Relaxed point defects in Ge (P63/mmc)

Each is one defect in a periodic cell, named by the atoms that it adds and removes. Nearby atoms may have rearranged, and its site needn't be the most stable one. Unless it was free, the lattice is the bulk crystal's, which may come from another functional.

P in place of one Ge atom (Ge55P, charge -1), relaxed in r2SCAN:
56
Lattice="-8.0077 -6.9348 0 -10.0096 3.4674 0 0 0 -13.143" pbc="T T T"
Ge -14.014 -3.518 -11.906
Ge -6.032 -3.479 -11.887
Ge -10.035 -3.402 -11.909
Ge -7.992 -0.034 -11.892
Ge -3.939 0.01 -11.927
Ge -12.095 0.099 -11.909
Ge -7.919 -6.605 -11.779
Ge -8.051 2.303 -11.173
Ge -11.975 -4.609 -11.091
Ge -14.051 -1.199 -11.091
Ge -10.087 -1.074 -11.132
Ge -5.925 -1.138 -11.147
Ge -1.892 -1.056 -11.148
P -8.044 -3.543 -10.676
Ge -10.02 -1.154 -8.655
Ge -5.999 -1.169 -8.675
Ge -2.028 -1.16 -8.677
Ge -7.988 2.285 -8.696
Ge -12.014 -4.619 -8.616
Ge -8.023 -4.601 -8.601
Ge -14.022 -1.171 -8.622
Ge -10.009 3.404 -7.881
Ge -14.036 -3.505 -7.805
Ge -10.038 -3.471 -7.778
Ge -6.007 -3.484 -7.792
Ge -12.028 -0.013 -7.815
Ge -8.007 -0.04 -7.846
Ge -4.021 -0.034 -7.806
Ge -12.013 -0.002 -5.361
Ge -7.997 -0.012 -5.386
Ge -9.995 3.454 -5.403
Ge -13.999 -3.478 -5.348
Ge -10.012 -3.478 -5.332
Ge -5.993 -3.483 -5.344
Ge -3.991 -0.012 -5.35
Ge -9.994 -5.823 -4.524
Ge -16.019 -2.358 -4.521
Ge -12.01 -2.333 -4.503
Ge -8.007 -2.343 -4.528
Ge -4.01 -2.346 -4.501
Ge -10.005 1.117 -4.538
Ge -6.008 1.117 -4.522
Ge -8.009 -2.319 -2.053
Ge -10.015 1.155 -2.054
Ge -9.958 -5.843 -2.046
Ge -16.051 -2.373 -2.042
Ge -12.009 -2.331 -2.022
Ge -4.028 -2.343 -2.017
Ge -6.009 1.129 -2.043
Ge -14.01 -3.472 -1.213
Ge -9.979 -3.499 -1.227
Ge -6.036 -3.507 -1.211
Ge -12.008 0.01 -1.212
Ge -8.014 0.002 -1.203
Ge -3.981 0.007 -1.226
Ge -9.994 3.426 -1.092

P in place of one Ge atom (Ge111P, charge +1), relaxed in r2SCAN:
112
Lattice="0 -13.8697 0 -14.0134 3.4674 0 -6.0057 -3.4674 -13.143" pbc="T T T"
Ge -15.992 -13.877 -11.922
Ge -11.992 -13.865 -11.917
Ge -7.982 -13.88 -11.904
Ge -18.045 -10.418 -11.905
Ge -14.034 -10.396 -11.916
Ge -10.01 -10.407 -11.918
Ge -6.012 -10.384 -11.922
Ge -16.032 -6.946 -11.917
Ge -12.011 -6.943 -11.917
Ge -7.998 -6.918 -11.915
Ge -14.017 -3.481 -11.915
Ge -10.018 -3.468 -11.922
Ge -18.025 -3.448 -11.916
Ge -6.002 -3.438 -11.904
Ge -9.992 -15.039 -11.076
P -6.003 -15.022 -11.095
Ge -16.025 -11.578 -11.079
Ge -12.019 -11.553 -11.09
Ge -7.988 -11.555 -11.077
Ge -18.046 -8.09 -11.077
Ge -14.017 -8.086 -11.092
Ge -9.997 -8.086 -11.089
Ge -6.001 -8.075 -11.087
Ge -16.026 -4.622 -11.089
Ge -12.01 -4.631 -11.091
Ge -8.015 -4.598 -11.077
Ge -13.988 -1.168 -11.089
Ge -17.994 -1.131 -11.073
Ge -6.005 -15.024 -8.645
Ge -16.003 -11.561 -8.61
Ge -12.006 -11.557 -8.618
Ge -8.008 -11.542 -8.608
Ge -4.004 -11.538 -8.609
Ge -14.012 -8.088 -8.619
Ge -10.011 -8.084 -8.618
Ge -6.008 -8.084 -8.612
Ge -16.013 -4.618 -8.618
Ge -12.011 -4.627 -8.617
Ge -8.018 -4.627 -8.607
Ge -3.988 -4.63 -8.603
Ge -14.009 -1.158 -8.615
Ge -10.021 -1.163 -8.606
Ge -8.026 -13.859 -7.823
Ge -3.998 -13.855 -7.824
Ge -14.01 -10.395 -7.798
Ge -10.021 -10.389 -7.793
Ge -6.013 -10.39 -7.782
Ge -16.015 -6.923 -7.797
Ge -12.019 -6.933 -7.793
Ge -8.019 -6.935 -7.785
Ge -4.009 -6.941 -7.788
Ge -14.018 -3.465 -7.795
Ge -10.023 -3.47 -7.782
Ge -6.01 -3.478 -7.822
Ge -16.012 0.003 -7.785
Ge -12.025 0.007 -7.789
Ge -7.99 -13.878 -5.361
Ge -4.008 -13.879 -5.362
Ge -16.011 -6.933 -5.35
Ge -5.998 -3.456 -5.36
Ge -14.006 -10.403 -5.349
Ge -9.996 -10.404 -5.344
Ge -5.997 -10.403 -5.334
Ge -12.007 -6.938 -5.344
Ge -8.006 -6.929 -5.335
Ge -3.998 -6.936 -5.338
Ge -14.007 -3.465 -5.345
Ge -10.005 -3.472 -5.333
Ge -16 0 -5.336
Ge -12.003 0.001 -5.34
Ge -10.002 -12.717 -4.531
Ge -6.005 -12.716 -4.524
Ge -16.019 -9.246 -4.545
Ge -12.01 -9.248 -4.53
Ge -8.005 -9.241 -4.518
Ge -3.999 -9.247 -4.513
Ge -14.015 -5.778 -4.531
Ge -10.021 -5.782 -4.507
Ge -6.007 -5.77 -4.529
Ge -16.016 -2.31 -4.521
Ge -12.013 -2.308 -4.52
Ge -8.007 -2.311 -4.524
Ge -4.002 -2.312 -4.527
Ge -14.009 1.167 -4.513
Ge -2.01 -12.721 -2.066
Ge -12.001 -9.254 -2.056
Ge -14.015 -5.771 -2.057
Ge -10.005 1.149 -2.053
Ge -6.007 -12.715 -2.048
Ge -8.003 -9.243 -2.044
Ge -3.996 -9.249 -2.031
Ge -10.019 -5.784 -2.026
Ge -6.008 -5.775 -2.05
Ge -2.003 -5.776 -2.047
Ge -12.013 -2.309 -2.048
Ge -8.008 -2.312 -2.047
Ge -4.006 -2.311 -2.049
Ge -14.011 1.163 -2.031
Ge -14.009 -10.377 -1.227
Ge -9.997 -10.409 -1.228
Ge -5.997 -10.402 -1.222
Ge -1.977 -10.418 -1.228
Ge -12.033 -6.95 -1.226
Ge -8.005 -6.932 -1.221
Ge -4.001 -6.932 -1.224
Ge -14.012 -3.46 -1.226
Ge -10.01 -3.466 -1.223
Ge -6.003 -3.466 -1.224
Ge -1.998 -3.462 -1.222
Ge -12.007 0.004 -1.222
Ge -8.003 -0.003 -1.221
Ge -4.003 0 -1.228

P in place of one Ge atom (Ge55P, charge +1), relaxed in HSE06:
56
Lattice="-8.0077 -6.9348 0 -10.0096 3.4674 0 0 0 -13.143" pbc="T T T"
Ge -7.994 -6.914 -11.908
Ge -13.97 -3.466 -11.928
Ge -9.981 -3.492 -11.909
Ge -6.04 -3.479 -11.909
Ge -12.018 -0.002 -11.928
Ge -8.033 0.023 -11.933
Ge -4.015 -0.04 -11.935
Ge -11.987 -4.657 -11.081
P -8.001 -4.614 -11.106
Ge -14.019 -1.151 -11.079
Ge -10.002 -1.147 -11.081
Ge -6.044 -1.136 -11.08
Ge -1.998 -1.139 -11.08
Ge -7.967 2.35 -11.081
Ge -8.007 -4.598 -8.658
Ge -12.019 -4.609 -8.614
Ge -14.007 -1.134 -8.613
Ge -10.011 -1.119 -8.614
Ge -6.012 -1.119 -8.613
Ge -2.012 -1.137 -8.614
Ge -7.995 2.335 -8.613
Ge -14.017 -3.46 -7.788
Ge -10.026 -3.456 -7.828
Ge -6.004 -3.454 -7.825
Ge -12.019 0.006 -7.787
Ge -8.019 0.008 -7.788
Ge -4.012 0.002 -7.788
Ge -0.006 -0.007 -7.827
Ge -7.997 -6.922 -5.358
Ge -9.986 -3.481 -5.361
Ge -6.012 -3.476 -5.358
Ge -13.993 -3.47 -5.335
Ge -12.003 -0.001 -5.331
Ge -8.004 0.006 -5.335
Ge -3.999 -0.01 -5.335
Ge -10.008 -5.804 -4.53
Ge -16.008 -2.334 -4.531
Ge -11.989 -2.338 -4.526
Ge -8.008 -2.33 -4.533
Ge -4.016 -2.345 -4.523
Ge -6.003 1.135 -4.52
Ge -10.012 1.151 -4.522
Ge -10.014 -5.79 -2.056
Ge -16.004 -2.319 -2.058
Ge -8.014 -2.309 -2.06
Ge -11.997 -2.321 -2.042
Ge -4.018 -2.332 -2.04
Ge -10.016 1.166 -2.039
Ge -6.007 1.152 -2.05
Ge -7.998 -6.899 -1.231
Ge -13.997 -3.459 -1.234
Ge -9.984 -3.474 -1.232
Ge -6.03 -3.471 -1.232
Ge -12.009 0.007 -1.234
Ge -8.009 0.016 -1.238
Ge -4.005 -0.002 -1.24

P in place of one Ge atom (Ge55P, charge -1), relaxed in HSE06:
56
Lattice="-8.0077 -6.9348 0 -10.0096 3.4674 0 0 0 -13.143" pbc="T T T"
Ge -14.002 -3.507 -11.919
Ge -6.035 -3.47 -11.893
Ge -10.035 -3.404 -11.909
Ge -7.989 -0.038 -11.903
Ge -3.948 0.016 -11.931
Ge -12.087 0.089 -11.915
Ge -7.913 -6.62 -11.785
Ge -8.032 2.298 -11.165
Ge -11.98 -4.613 -11.08
Ge -14.053 -1.191 -11.085
Ge -10.078 -1.082 -11.124
Ge -5.931 -1.137 -11.127
Ge -1.904 -1.061 -11.144
P -8.043 -3.537 -10.678
Ge -6.006 -1.169 -8.657
Ge -2.026 -1.161 -8.668
Ge -7.994 2.287 -8.682
Ge -12.018 -4.622 -8.605
Ge -8.029 -4.586 -8.598
Ge -14.02 -1.167 -8.614
Ge -10.02 -1.155 -8.648
Ge -10.012 3.419 -7.878
Ge -14.036 -3.497 -7.801
Ge -10.044 -3.464 -7.772
Ge -6.006 -3.479 -7.79
Ge -12.023 -0.011 -7.806
Ge -8.014 -0.031 -7.835
Ge -4.018 -0.03 -7.804
Ge -7.997 -0.016 -5.372
Ge -9.994 3.458 -5.401
Ge -14.007 -3.489 -5.341
Ge -10.012 -3.479 -5.323
Ge -5.996 -3.488 -5.338
Ge -12.009 -0.009 -5.346
Ge -3.99 -0.025 -5.344
Ge -9.993 -5.821 -4.534
Ge -16.018 -2.354 -4.527
Ge -4.009 -2.351 -4.503
Ge -12.017 -2.34 -4.506
Ge -8.004 -2.342 -4.53
Ge -10.003 1.13 -4.543
Ge -6.001 1.113 -4.528
Ge -9.965 -5.839 -2.056
Ge -16.05 -2.368 -2.052
Ge -8.01 -2.318 -2.057
Ge -6.005 1.134 -2.052
Ge -10.014 1.151 -2.058
Ge -12.005 -2.337 -2.026
Ge -4.024 -2.345 -2.021
Ge -14.013 -3.47 -1.231
Ge -9.979 -3.503 -1.232
Ge -6.038 -3.509 -1.223
Ge -12.008 0 -1.224
Ge -8.01 0 -1.219
Ge -3.986 0.002 -1.238
Ge -9.996 3.427 -1.114

Sb in place of one Ge atom (Ge55Sb, charge -1), loosely relaxed in r2SCAN:
56
Lattice="-8.0077 -6.9348 0 -10.0096 3.4674 0 0 0 -13.143" pbc="T T T"
Ge -5.843 -3.356 -11.982
Ge -10.145 -3.345 -11.97
Ge -10.008 3.317 -11.97
Ge -14.024 -3.449 -11.927
Ge -12.004 0.022 -11.927
Ge -7.983 0.017 -11.925
Ge -3.983 0.05 -11.929
Ge -12.041 -4.58 -11.076
Sb -7.996 -4.606 -11.111
Ge -13.968 -1.143 -11.085
Ge -9.993 -1.067 -11.085
Ge -5.971 -1.078 -11.083
Ge -2.025 -1.138 -11.083
Ge -7.974 2.324 -11.084
Ge -12.054 -4.604 -8.613
Ge -14.054 -1.143 -8.622
Ge -10.037 -1.125 -8.621
Ge -6.043 -1.132 -8.617
Ge -2.044 -1.139 -8.618
Ge -8.036 2.335 -8.622
Ge -8.053 -4.606 -8.455
Ge -14.044 -3.461 -7.793
Ge -10.078 -3.439 -7.769
Ge -6.013 -3.45 -7.77
Ge -12.045 -0.003 -7.811
Ge -8.034 0.01 -7.797
Ge -4.037 0.003 -7.796
Ge -10.042 3.433 -7.779
Ge -11.987 0.022 -5.352
Ge -17.987 -3.459 -5.32
Ge -13.987 -3.451 -5.336
Ge -9.995 -3.443 -5.312
Ge -5.967 -3.441 -5.312
Ge -7.975 0.022 -5.34
Ge -3.971 0.028 -5.335
Ge -9.973 -5.774 -4.5
Ge -15.979 -2.31 -4.513
Ge -11.994 -2.295 -4.509
Ge -7.977 -2.303 -4.514
Ge -3.957 -2.296 -4.505
Ge -9.979 1.142 -4.515
Ge -5.972 1.158 -4.51
Ge -10.012 1.125 -2.054
Ge -10.027 -5.787 -2.029
Ge -16.009 -2.331 -2.047
Ge -12.036 -2.316 -2.043
Ge -8.012 -2.312 -2.045
Ge -3.995 -2.316 -2.043
Ge -6.013 1.146 -2.042
Ge -10.021 -3.45 -1.256
Ge -6.003 -3.463 -1.262
Ge -10.01 3.461 -1.264
Ge -14.016 -3.471 -1.216
Ge -12.009 0.003 -1.219
Ge -8.005 0.009 -1.22
Ge -4.015 0.007 -1.22

Sb in place of one Ge atom (Ge111Sb, charge +1), relaxed in r2SCAN:
112
Lattice="0 -13.8697 0 -14.0134 3.4674 0 -6.0057 -3.4674 -13.143" pbc="T T T"
Ge -8.155 -13.782 -11.971
Ge -17.878 -10.319 -11.97
Ge -6.007 -3.633 -11.971
Ge -16.018 -13.871 -11.922
Ge -12.038 -13.862 -11.919
Ge -13.997 -10.397 -11.912
Ge -10.022 -10.386 -11.913
Ge -6.004 -10.393 -11.924
Ge -8.016 -6.953 -11.916
Ge -16 -6.925 -11.915
Ge -12.017 -6.922 -11.916
Ge -18.01 -3.488 -11.916
Ge -14.014 -3.46 -11.914
Ge -10.018 -3.466 -11.922
Ge -10.054 -15.032 -11.079
Sb -6.008 -15.024 -11.08
Ge -15.974 -11.57 -11.075
Ge -12.003 -11.557 -11.085
Ge -8.011 -11.51 -11.076
Ge -14.005 -8.087 -11.087
Ge -10.021 -8.082 -11.086
Ge -6.003 -8.088 -11.084
Ge -18.006 -8.045 -11.075
Ge -16.001 -4.623 -11.087
Ge -12.014 -4.615 -11.085
Ge -8.04 -4.649 -11.078
Ge -17.985 -1.185 -11.074
Ge -14.021 -1.153 -11.084
Ge -16.007 -11.557 -8.603
Ge -12.009 -11.555 -8.612
Ge -8.011 -11.542 -8.605
Ge -4.003 -11.538 -8.603
Ge -14.01 -8.086 -8.614
Ge -10.012 -8.085 -8.613
Ge -6.008 -8.088 -8.612
Ge -16.014 -4.619 -8.613
Ge -12.011 -4.624 -8.612
Ge -8.016 -4.626 -8.606
Ge -3.995 -4.627 -8.603
Ge -14.012 -1.156 -8.612
Ge -10.021 -1.157 -8.608
Ge -6.008 -15.02 -8.432
Ge -8.053 -13.843 -7.768
Ge -3.977 -13.84 -7.767
Ge -14.014 -10.392 -7.789
Ge -10.023 -10.391 -7.786
Ge -6.016 -10.392 -7.784
Ge -16.014 -6.925 -7.788
Ge -12.018 -6.931 -7.785
Ge -8.015 -6.936 -7.789
Ge -4.013 -6.938 -7.789
Ge -14.019 -3.465 -7.793
Ge -10.02 -3.464 -7.787
Ge -6.012 -3.502 -7.768
Ge -16.017 0.004 -7.788
Ge -12.024 0.008 -7.788
Ge -8.009 -13.862 -5.321
Ge -3.995 -13.868 -5.321
Ge -14.006 -10.404 -5.339
Ge -10.002 -10.403 -5.338
Ge -6.003 -10.402 -5.337
Ge -16.009 -6.932 -5.339
Ge -12.004 -6.932 -5.338
Ge -7.998 -6.934 -5.341
Ge -3.999 -6.935 -5.342
Ge -14.006 -3.463 -5.345
Ge -10.002 -3.464 -5.34
Ge -6.001 -3.473 -5.322
Ge -16.011 -0.003 -5.342
Ge -12.005 -0.002 -5.341
Ge -10.019 -12.708 -4.51
Ge -6.008 -12.708 -4.512
Ge -16.011 -9.241 -4.519
Ge -12.011 -9.244 -4.526
Ge -8.01 -9.243 -4.52
Ge -4.008 -9.244 -4.528
Ge -14.013 -5.772 -4.527
Ge -10.005 -5.775 -4.528
Ge -6.005 -5.783 -4.511
Ge -16.017 -2.313 -4.525
Ge -12.011 -2.31 -4.521
Ge -8.011 -2.307 -4.515
Ge -4.002 -2.314 -4.517
Ge -14.015 1.153 -4.531
Ge -12.002 -9.253 -2.053
Ge -4.022 -9.236 -2.057
Ge -14.017 -5.765 -2.052
Ge -9.997 -5.774 -2.058
Ge -2.007 -5.779 -2.053
Ge -14.015 1.136 -2.06
Ge -6.011 -12.711 -2.041
Ge -2.011 -12.718 -2.047
Ge -8.009 -9.243 -2.047
Ge -6.008 -5.779 -2.041
Ge -12.007 -2.314 -2.048
Ge -8.009 -2.309 -2.042
Ge -4.006 -2.314 -2.044
Ge -10.013 1.154 -2.04
Ge -14.009 -10.413 -1.266
Ge -2.01 -10.394 -1.266
Ge -12.004 -6.93 -1.267
Ge -10.002 -10.404 -1.225
Ge -6.009 -10.4 -1.224
Ge -8.003 -6.936 -1.218
Ge -4.002 -6.929 -1.219
Ge -14.012 -3.456 -1.229
Ge -10.004 -3.467 -1.222
Ge -6.005 -3.466 -1.222
Ge -2.002 -3.47 -1.223
Ge -12.008 -0.003 -1.222
Ge -8.007 0.002 -1.219
Ge -4.008 -0.001 -1.226

Sb in place of one Ge atom (Ge55Sb, charge +1), relaxed in HSE06:
56
Lattice="-8.0077 -6.9348 0 -10.0096 3.4674 0 0 0 -13.143" pbc="T T T"
Ge -10.137 -3.393 -11.973
Ge -5.876 -3.401 -11.97
Ge -10.019 3.314 -11.977
Ge -14.036 -3.478 -11.931
Ge -12.01 -0.007 -11.922
Ge -7.993 -0.018 -11.932
Ge -3.996 0.012 -11.931
Ge -12.044 -4.615 -11.086
Sb -8.008 -4.618 -11.097
Ge -13.978 -1.172 -11.083
Ge -2.031 -1.165 -11.083
Ge -9.998 -1.109 -11.083
Ge -5.985 -1.116 -11.083
Ge -7.991 2.291 -11.086
Ge -12.022 -4.599 -8.617
Ge -14.009 -1.137 -8.616
Ge -10.005 -1.124 -8.615
Ge -6.004 -1.124 -8.615
Ge -2.008 -1.132 -8.617
Ge -8.007 2.333 -8.618
Ge -8.011 -4.597 -8.465
Ge -14.027 -3.463 -7.791
Ge -10.05 -3.444 -7.778
Ge -5.983 -3.445 -7.777
Ge -12.017 0.005 -7.802
Ge -8.011 0.006 -7.793
Ge -4.008 0.008 -7.794
Ge -10.018 3.441 -7.778
Ge -11.997 -0.002 -5.35
Ge -14.009 -3.471 -5.34
Ge -10.008 -3.464 -5.326
Ge -5.984 -3.466 -5.326
Ge -7.992 -0.003 -5.342
Ge -3.993 0.002 -5.343
Ge -10.001 3.455 -5.326
Ge -10.007 -5.801 -4.526
Ge -16.013 -2.334 -4.524
Ge -12.02 -2.327 -4.527
Ge -8.002 -2.333 -4.527
Ge -3.985 -2.326 -4.526
Ge -10.003 1.121 -4.525
Ge -6.001 1.135 -4.525
Ge -10.019 -5.786 -2.055
Ge -16.01 -2.323 -2.053
Ge -12.024 -2.309 -2.061
Ge -8.006 -2.307 -2.054
Ge -3.989 -2.311 -2.06
Ge -10.01 1.132 -2.06
Ge -6.004 1.153 -2.056
Ge -10.012 -3.453 -1.271
Ge -5.992 -3.456 -1.27
Ge -10.009 3.465 -1.273
Ge -14.009 -3.462 -1.234
Ge -12.006 0.007 -1.228
Ge -7.997 0.014 -1.235
Ge -4.004 0.009 -1.235

Sb in place of one Ge atom (Ge55Sb, atomic moments summing to 0.4 μB), relaxed in HSE06:
56
Lattice="-8.0077 -6.9348 0 -10.0096 3.4674 0 0 0 -13.143" pbc="T T T"
Ge -10.138 -3.379 -11.97
Ge -5.867 -3.392 -11.975
Ge -10.011 3.316 -11.974
Ge -14.033 -3.47 -11.933
Ge -12.007 0.001 -11.922
Ge -7.987 -0.01 -11.932
Ge -3.991 0.02 -11.932
Ge -12.044 -4.607 -11.09
Sb -8.006 -4.609 -11.108
Ge -13.975 -1.167 -11.089
Ge -2.028 -1.157 -11.088
Ge -9.995 -1.099 -11.088
Ge -5.98 -1.11 -11.09
Ge -7.984 2.298 -11.088
Ge -12.035 -4.609 -8.624
Ge -14.026 -1.149 -8.625
Ge -10.019 -1.134 -8.624
Ge -6.019 -1.138 -8.624
Ge -2.023 -1.143 -8.624
Ge -8.019 2.322 -8.623
Ge -8.026 -4.612 -8.478
Ge -14.033 -3.471 -7.795
Ge -10.057 -3.452 -7.783
Ge -5.994 -3.455 -7.782
Ge -12.028 -0.004 -7.807
Ge -8.019 -0.003 -7.799
Ge -4.019 -0.002 -7.799
Ge -10.027 3.429 -7.782
Ge -11.991 0.005 -5.351
Ge -13.999 -3.463 -5.34
Ge -10.001 -3.456 -5.327
Ge -5.978 -3.458 -5.326
Ge -7.984 0.004 -5.342
Ge -3.985 0.01 -5.343
Ge -9.992 3.462 -5.325
Ge -9.994 -5.79 -4.518
Ge -16 -2.325 -4.518
Ge -12.007 -2.316 -4.518
Ge -7.99 -2.322 -4.52
Ge -3.974 -2.316 -4.52
Ge -9.991 1.129 -4.52
Ge -5.988 1.144 -4.518
Ge -12.027 -2.315 -2.051
Ge -3.992 -2.319 -2.055
Ge -10.012 1.129 -2.054
Ge -10.021 -5.791 -2.047
Ge -16.013 -2.33 -2.048
Ge -8.009 -2.314 -2.048
Ge -6.006 1.144 -2.05
Ge -10.015 -3.457 -1.262
Ge -5.996 -3.463 -1.266
Ge -10.011 3.46 -1.266
Ge -14.012 -3.47 -1.231
Ge -12.007 0.003 -1.223
Ge -8.001 0.007 -1.23
Ge -4.005 0.003 -1.231

As in place of one Ge atom (AsGe55, charge -1), loosely relaxed in r2SCAN:
56
Lattice="-8.0077 -6.9348 0 -10.0096 3.4674 0 0 0 -13.143" pbc="T T T"
Ge -10.077 -3.436 -11.967
Ge -5.992 -3.465 -11.935
Ge -14.047 -3.448 -11.907
Ge -7.965 -0.041 -11.91
Ge -12.025 0.086 -11.911
Ge -3.942 0.089 -11.938
As -7.962 -6.714 -11.836
Ge -12.027 -4.547 -11.093
Ge -14.014 -1.125 -11.085
Ge -10.04 -1.119 -11.144
Ge -5.886 -1.133 -11.145
Ge -1.954 -1.073 -11.131
Ge -8.044 2.286 -11.146
Ge -8.047 -3.475 -10.649
Ge -10.005 -1.202 -8.665
Ge -6.025 -1.211 -8.676
Ge -2.017 -1.166 -8.652
Ge -8.016 2.28 -8.661
Ge -8.04 -4.669 -8.561
Ge -12.019 -4.62 -8.616
Ge -14.033 -1.156 -8.615
Ge -8.014 -0.053 -7.852
Ge -14.039 -3.496 -7.825
Ge -10.032 -3.504 -7.753
Ge -6.038 -3.519 -7.768
Ge -12.009 -0.032 -7.831
Ge -4.038 -0.046 -7.834
Ge -10.015 3.386 -7.812
Ge -14.015 -3.486 -5.361
Ge -12.002 0.002 -5.372
Ge -7.993 -0.02 -5.383
Ge -3.983 -0.02 -5.37
Ge -9.994 3.429 -5.356
Ge -10.028 -3.471 -5.313
Ge -5.984 -3.484 -5.328
Ge -9.992 -5.824 -4.531
Ge -16.021 -2.358 -4.517
Ge -12.037 -2.324 -4.523
Ge -8.004 -2.345 -4.531
Ge -3.992 -2.34 -4.517
Ge -9.996 1.108 -4.515
Ge -5.996 1.113 -4.54
Ge -9.988 -5.809 -2.051
Ge -12.031 -2.308 -2.054
Ge -8.011 -2.315 -2.059
Ge -6.002 1.15 -2.059
Ge -16.034 -2.341 -2.039
Ge -4.012 -2.322 -2.048
Ge -10.012 1.124 -2.036
Ge -10.015 -3.464 -1.256
Ge -14.016 -3.458 -1.216
Ge -6.008 -3.473 -1.234
Ge -12.022 0.015 -1.212
Ge -7.991 0.004 -1.216
Ge -3.986 0.017 -1.237
Ge -10.002 3.434 -1.162

As in place of one Ge atom (AsGe111, charge +1), relaxed in r2SCAN:
112
Lattice="0 -13.8697 0 -14.0134 3.4674 0 -6.0057 -3.4674 -13.143" pbc="T T T"
Ge -16.001 -13.874 -11.919
Ge -12.008 -13.862 -11.917
Ge -8.045 -13.847 -11.927
Ge -17.982 -10.379 -11.926
Ge -14.019 -10.394 -11.912
Ge -10.014 -10.4 -11.912
Ge -6.008 -10.386 -11.92
Ge -16.02 -6.937 -11.914
Ge -12.012 -6.935 -11.915
Ge -8.006 -6.93 -11.913
Ge -18.021 -3.461 -11.915
Ge -14.016 -3.473 -11.911
Ge -10.019 -3.468 -11.92
Ge -6.005 -3.507 -11.927
Ge -10.014 -15.037 -11.075
As -6.003 -15.022 -11.09
Ge -16.005 -11.573 -11.077
Ge -12.013 -11.553 -11.086
Ge -7.995 -11.54 -11.076
Ge -18.031 -8.073 -11.072
Ge -14.012 -8.084 -11.088
Ge -10.005 -8.085 -11.086
Ge -6.003 -8.077 -11.084
Ge -16.018 -4.62 -11.086
Ge -12.012 -4.625 -11.087
Ge -8.024 -4.616 -11.075
Ge -13.999 -1.161 -11.086
Ge -17.992 -1.149 -11.072
Ge -6.005 -15.021 -8.567
Ge -16.003 -11.56 -8.606
Ge -12.007 -11.556 -8.614
Ge -8.009 -11.541 -8.606
Ge -4.004 -11.538 -8.603
Ge -14.012 -8.086 -8.615
Ge -10.012 -8.084 -8.614
Ge -6.008 -8.084 -8.61
Ge -16.013 -4.618 -8.614
Ge -12.011 -4.626 -8.614
Ge -8.017 -4.625 -8.604
Ge -3.991 -4.629 -8.602
Ge -14.01 -1.156 -8.613
Ge -10.019 -1.159 -8.604
Ge -8.034 -13.851 -7.801
Ge -3.99 -13.851 -7.802
Ge -14.011 -10.393 -7.793
Ge -10.021 -10.389 -7.789
Ge -6.015 -10.39 -7.783
Ge -16.015 -6.923 -7.792
Ge -12.019 -6.932 -7.787
Ge -8.018 -6.935 -7.786
Ge -4.009 -6.94 -7.786
Ge -14.018 -3.464 -7.792
Ge -10.022 -3.467 -7.783
Ge -6.01 -3.485 -7.802
Ge -16.015 0.003 -7.786
Ge -12.024 0.007 -7.788
Ge -7.995 -13.87 -5.344
Ge -4.004 -13.874 -5.345
Ge -14.006 -10.403 -5.344
Ge -9.998 -10.403 -5.341
Ge -5.999 -10.402 -5.335
Ge -16.009 -6.932 -5.344
Ge -12.006 -6.936 -5.34
Ge -8.003 -6.929 -5.336
Ge -4 -6.935 -5.337
Ge -14.006 -3.462 -5.343
Ge -10.002 -3.469 -5.335
Ge -6.001 -3.462 -5.345
Ge -16.004 0 -5.338
Ge -12.004 0.001 -5.34
Ge -10.008 -12.714 -4.523
Ge -6.006 -12.712 -4.517
Ge -16.017 -9.244 -4.534
Ge -12.01 -9.247 -4.527
Ge -8.007 -9.24 -4.519
Ge -4.002 -9.246 -4.518
Ge -14.014 -5.774 -4.529
Ge -10.016 -5.779 -4.513
Ge -6.007 -5.774 -4.52
Ge -16.017 -2.31 -4.521
Ge -12.011 -2.308 -4.52
Ge -8.008 -2.308 -4.518
Ge -4.003 -2.313 -4.523
Ge -14.012 1.162 -4.517
Ge -2.01 -12.72 -2.059
Ge -12 -9.253 -2.054
Ge -14.016 -5.767 -2.054
Ge -6.008 -12.713 -2.042
Ge -8.006 -9.242 -2.045
Ge -4.004 -9.244 -2.039
Ge -10.01 -5.779 -2.035
Ge -6.007 -5.777 -2.044
Ge -2.005 -5.777 -2.047
Ge -12.01 -2.31 -2.047
Ge -8.007 -2.311 -2.043
Ge -4.005 -2.313 -2.047
Ge -14.013 1.156 -2.038
Ge -10.006 1.151 -2.048
Ge -14.008 -10.386 -1.239
Ge -9.998 -10.407 -1.224
Ge -6.002 -10.399 -1.222
Ge -1.988 -10.409 -1.24
Ge -12.023 -6.942 -1.239
Ge -8.004 -6.933 -1.217
Ge -4.001 -6.931 -1.219
Ge -14.01 -3.458 -1.225
Ge -10.007 -3.466 -1.22
Ge -6.003 -3.467 -1.222
Ge -1.999 -3.465 -1.22
Ge -12.007 0.003 -1.221
Ge -8.004 -0.001 -1.218
Ge -4.004 -0.001 -1.225
